Relaxed structures from a DFT study of C6H6 adsorbed on Ru(10-11)

They can include metastable forms and reference structures, such as a clean host or a free molecule. Learned potentials proposed many of the starting structures, and made any amorphous part.

A slab (C6H6Ru56), relaxed in rev-vdW-DF2 with the first 28 atoms held:
68
Lattice="9.7555 0 0 -4.8777 9.4871 0 0 0 22.5" pbc="T T F"
Ru 3.493 0 6
Ru 8.371 1.355 6
Ru 3.493 2.711 6
Ru -1.385 4.066 6
Ru 3.493 5.421 6
Ru -1.385 6.777 6
Ru 3.493 8.132 6
Ru 0.866 0 6.343
Ru 5.743 1.355 6.343
Ru 0.866 2.711 6.343
Ru 5.744 4.066 6.343
Ru 0.866 5.421 6.343
Ru 5.744 6.777 6.343
Ru 0.866 8.132 6.343
Ru 7.241 0 8.058
Ru 2.363 1.355 8.058
Ru 7.241 2.711 8.058
Ru 2.363 4.066 8.058
Ru -2.515 5.421 8.058
Ru 2.363 6.777 8.058
Ru -2.515 8.132 8.058
Ru 4.614 0 8.401
Ru -0.264 1.355 8.401
Ru 4.614 2.711 8.401
Ru -0.264 4.066 8.401
Ru 4.614 5.421 8.401
Ru -0.264 6.777 8.401
Ru 4.614 8.132 8.401
Ru 1.223 0.014 10.138
Ru 1.224 2.711 10.136
Ru 1.216 5.424 10.148
Ru 6.095 6.788 10.148
Ru 6.107 1.362 10.177
Ru 6.101 4.071 10.153
Ru 1.224 8.139 10.152
Ru 3.486 1.361 10.478
Ru 8.348 2.724 10.479
Ru 3.479 4.062 10.488
Ru -1.415 5.419 10.492
Ru 3.468 6.789 10.492
Ru -1.399 8.149 10.488
Ru 3.473 9.483 10.48
Ru 0.146 4.063 12.144
Ru 4.999 5.457 12.135
Ru 0.125 6.751 12.13
Ru 5.021 8.148 12.144
Ru 0.104 1.361 12.152
Ru 5.01 2.757 12.184
Ru 0.132 9.453 12.185
Ru 2.312 2.729 12.446
Ru 7.267 4.128 12.424
Ru 2.335 5.43 12.422
Ru -2.539 6.78 12.417
Ru 2.392 8.081 12.425
Ru -2.567 9.484 12.45
Ru 7.28 1.359 12.563
C 4.003 0.627 14.094
C 4.002 2.1 14.094
C 5.246 2.812 14.331
C 0.37 9.404 14.333
H 3.08 0.129 14.488
H 3.08 2.597 14.492
C 6.493 0.653 14.569
C 6.492 2.078 14.567
H 5.177 3.826 14.735
H 0.303 8.391 14.738
H 7.299 0.127 15.087
H 7.299 2.606 15.083

A slab (C6H6Ru56), relaxed in rev-vdW-DF2 with the first 28 atoms held:
68
Lattice="9.7555 0 0 -4.8777 9.4871 0 0 0 22.5" pbc="T T F"
Ru 3.493 0 6
Ru 8.371 1.355 6
Ru 3.493 2.711 6
Ru -1.385 4.066 6
Ru 3.493 5.421 6
Ru -1.385 6.777 6
Ru 3.493 8.132 6
Ru 0.866 0 6.343
Ru 5.743 1.355 6.343
Ru 0.866 2.711 6.343
Ru 5.744 4.066 6.343
Ru 0.866 5.421 6.343
Ru 5.744 6.777 6.343
Ru 0.866 8.132 6.343
Ru 7.241 0 8.058
Ru 2.363 1.355 8.058
Ru 7.241 2.711 8.058
Ru 2.363 4.066 8.058
Ru -2.515 5.421 8.058
Ru 2.363 6.777 8.058
Ru -2.515 8.132 8.058
Ru 4.614 0 8.401
Ru -0.264 1.355 8.401
Ru 4.614 2.711 8.401
Ru -0.264 4.066 8.401
Ru 4.614 5.421 8.401
Ru -0.264 6.777 8.401
Ru 4.614 8.132 8.401
Ru 6.093 1.354 10.149
Ru 1.218 2.727 10.146
Ru 1.197 5.434 10.093
Ru 1.205 8.132 10.107
Ru 1.229 0.007 10.152
Ru 6.102 4.072 10.153
Ru 6.103 6.786 10.164
Ru 3.466 1.361 10.483
Ru 8.344 2.715 10.478
Ru 3.479 4.1 10.503
Ru -1.401 5.426 10.484
Ru 3.468 6.779 10.519
Ru -1.402 8.133 10.488
Ru 3.484 9.473 10.495
Ru 0.143 1.385 12.132
Ru 5.022 2.692 12.137
Ru 0.167 4.084 12.132
Ru 0.149 6.775 12.118
Ru 0.17 9.474 12.134
Ru 5.01 5.403 12.186
Ru 5.004 8.17 12.166
Ru 2.393 0.062 12.423
Ru 7.227 1.37 12.42
Ru 2.351 2.706 12.419
Ru 7.269 4.014 12.418
Ru -2.455 6.777 12.459
Ru 2.351 5.409 12.558
Ru 2.345 8.151 12.559
C 5.541 6.724 14.222
C 4.914 8.029 14.314
C 4.774 5.508 14.351
C 3.321 5.588 14.496
H -3.14 6.663 14.533
C 3.463 8.103 14.473
C 2.683 6.892 14.569
H 5.276 4.63 14.768
H -4.247 8.835 14.756
H 2.84 4.771 15.045
H 3.073 8.999 14.964
H 1.714 6.948 15.065

A slab (C6H6Ru56), relaxed in rev-vdW-DF2 with the first 28 atoms held:
68
Lattice="9.7555 0 0 -4.8777 9.4871 0 0 0 22.5" pbc="T T F"
Ru 3.493 0 6
Ru 8.371 1.355 6
Ru 3.493 2.711 6
Ru -1.385 4.066 6
Ru 3.493 5.421 6
Ru -1.385 6.777 6
Ru 3.493 8.132 6
Ru 0.866 0 6.343
Ru 5.743 1.355 6.343
Ru 0.866 2.711 6.343
Ru 5.744 4.066 6.343
Ru 0.866 5.421 6.343
Ru 5.744 6.777 6.343
Ru 0.866 8.132 6.343
Ru 7.241 0 8.058
Ru 2.363 1.355 8.058
Ru 7.241 2.711 8.058
Ru 2.363 4.066 8.058
Ru -2.515 5.421 8.058
Ru 2.363 6.777 8.058
Ru -2.515 8.132 8.058
Ru 4.614 0 8.401
Ru -0.264 1.355 8.401
Ru 4.614 2.711 8.401
Ru -0.264 4.066 8.401
Ru 4.614 5.421 8.401
Ru -0.264 6.777 8.401
Ru 4.614 8.132 8.401
Ru 6.08 1.355 10.101
Ru 6.094 4.064 10.148
Ru 1.217 5.438 10.147
Ru 1.199 8.144 10.098
Ru 1.225 0.008 10.164
Ru 1.227 2.717 10.153
Ru 6.104 6.782 10.153
Ru 8.346 0.005 10.518
Ru 3.476 1.358 10.487
Ru 8.359 2.693 10.5
Ru 3.464 4.071 10.482
Ru -1.41 5.426 10.48
Ru 3.481 6.808 10.499
Ru -1.401 8.138 10.486
Ru 5.026 0.002 12.118
Ru 5.048 2.698 12.132
Ru 0.143 4.094 12.134
Ru 5.022 5.401 12.135
Ru 0.166 6.796 12.133
Ru 0.126 1.391 12.174
Ru 5.007 8.109 12.176
Ru 2.393 2.773 12.421
Ru 7.227 4.081 12.42
Ru 2.351 5.418 12.418
Ru -2.486 6.726 12.42
Ru 2.423 0.006 12.46
Ru 7.224 1.375 12.56
Ru 2.348 8.12 12.557
C -4.211 9.486 14.218
C -0.023 1.266 14.328
C 4.84 8.228 14.333
C 8.278 1.27 14.483
C 3.386 8.238 14.483
H -3.134 9.48 14.527
C 7.561 0.016 14.567
H 0.531 2.104 14.763
H 5.387 7.382 14.76
H 7.845 2.132 15.001
H 2.945 7.385 15.009
H 6.59 0.021 15.063

A slab (C6H6Ru56), relaxed in rev-vdW-DF2 with the first 28 atoms held:
68
Lattice="9.7555 0 0 -4.8777 9.4871 0 0 0 22.5" pbc="T T F"
Ru 3.493 0 6
Ru 8.371 1.355 6
Ru 3.493 2.711 6
Ru -1.385 4.066 6
Ru 3.493 5.421 6
Ru -1.385 6.777 6
Ru 3.493 8.132 6
Ru 0.866 0 6.343
Ru 5.743 1.355 6.343
Ru 0.866 2.711 6.343
Ru 5.744 4.066 6.343
Ru 0.866 5.421 6.343
Ru 5.744 6.777 6.343
Ru 0.866 8.132 6.343
Ru 7.241 0 8.058
Ru 2.363 1.355 8.058
Ru 7.241 2.711 8.058
Ru 2.363 4.066 8.058
Ru -2.515 5.421 8.058
Ru 2.363 6.777 8.058
Ru -2.515 8.132 8.058
Ru 4.614 0 8.401
Ru -0.264 1.355 8.401
Ru 4.614 2.711 8.401
Ru -0.264 4.066 8.401
Ru 4.614 5.421 8.401
Ru -0.264 6.777 8.401
Ru 4.614 8.132 8.401
Ru 1.213 0.009 10.148
Ru 6.091 1.361 10.147
Ru 1.222 2.728 10.149
Ru 1.236 5.429 10.142
Ru 1.22 8.129 10.147
Ru 6.108 4.074 10.161
Ru 6.106 6.78 10.165
Ru 8.349 0.007 10.48
Ru 3.47 1.362 10.482
Ru 8.349 2.714 10.484
Ru 3.507 4.088 10.498
Ru -1.413 5.428 10.473
Ru 3.506 6.766 10.497
Ru -1.41 8.139 10.487
Ru 0.116 1.378 12.145
Ru 4.987 2.683 12.132
Ru 0.144 4.07 12.129
Ru 0.142 6.779 12.129
Ru 4.989 8.171 12.132
Ru 0.121 9.474 12.142
Ru 5.016 5.426 12.253
Ru 2.336 0.058 12.41
Ru 7.215 1.31 12.413
Ru 2.33 2.72 12.42
Ru 2.318 5.431 12.417
Ru 2.332 8.133 12.418
Ru 7.312 3.98 12.528
Ru -2.454 6.872 12.533
C 5.241 4.663 14.424
C 5.214 6.088 14.426
C 6.508 3.956 14.564
C -2.022 4.693 14.604
C -2.047 6.146 14.603
C -3.297 6.84 14.561
H 4.329 4.121 14.685
H 4.287 6.596 14.703
H 6.479 2.939 14.961
H -1.122 4.202 14.979
H -1.165 6.666 14.984
H -3.362 7.853 14.964

A slab (C6H6Ru56), relaxed in rev-vdW-DF2 with the first 28 atoms held:
68
Lattice="9.7555 0 0 -4.8777 9.4871 0 0 0 22.5" pbc="T T F"
Ru 3.493 0 6
Ru 8.371 1.355 6
Ru 3.493 2.711 6
Ru -1.385 4.066 6
Ru 3.493 5.421 6
Ru -1.385 6.777 6
Ru 3.493 8.132 6
Ru 0.866 0 6.343
Ru 5.743 1.355 6.343
Ru 0.866 2.711 6.343
Ru 5.744 4.066 6.343
Ru 0.866 5.421 6.343
Ru 5.744 6.777 6.343
Ru 0.866 8.132 6.343
Ru 7.241 0 8.058
Ru 2.363 1.355 8.058
Ru 7.241 2.711 8.058
Ru 2.363 4.066 8.058
Ru -2.515 5.421 8.058
Ru 2.363 6.777 8.058
Ru -2.515 8.132 8.058
Ru 4.614 0 8.401
Ru -0.264 1.355 8.401
Ru 4.614 2.711 8.401
Ru -0.264 4.066 8.401
Ru 4.614 5.421 8.401
Ru -0.264 6.777 8.401
Ru 4.614 8.132 8.401
Ru 1.223 0 10.13
Ru 1.214 2.714 10.149
Ru 6.098 6.789 10.129
Ru 6.103 1.355 10.155
Ru 6.094 4.076 10.15
Ru 1.224 5.436 10.155
Ru 1.214 8.139 10.175
Ru 8.359 0.002 10.485
Ru 3.485 1.355 10.481
Ru 8.348 2.71 10.484
Ru 3.472 4.078 10.481
Ru -1.395 5.433 10.483
Ru 3.481 6.787 10.483
Ru -1.408 8.134 10.515
Ru 0.149 1.358 12.145
Ru 5.015 2.74 12.135
Ru 0.138 4.049 12.137
Ru 5.025 5.43 12.143
Ru 4.999 8.138 12.135
Ru 5.021 0.003 12.204
Ru 0.149 6.784 12.211
Ru 7.263 1.401 12.423
Ru 2.345 2.732 12.415
Ru 7.224 4.055 12.415
Ru 2.384 5.383 12.421
Ru 2.424 8.136 12.435
Ru 2.342 0.036 12.504
Ru -2.532 6.754 12.501
C 0.273 7.437 14.317
C 0.244 8.906 14.316
C 3.838 0.094 14.397
C -0.98 6.707 14.391
C -2.243 7.388 14.555
C -2.271 8.848 14.557
H 3.855 1.134 14.728
H -0.922 5.669 14.721
H 1.132 6.961 14.804
H 1.082 9.415 14.806
H -3.029 6.867 15.11
H -3.085 9.336 15.1
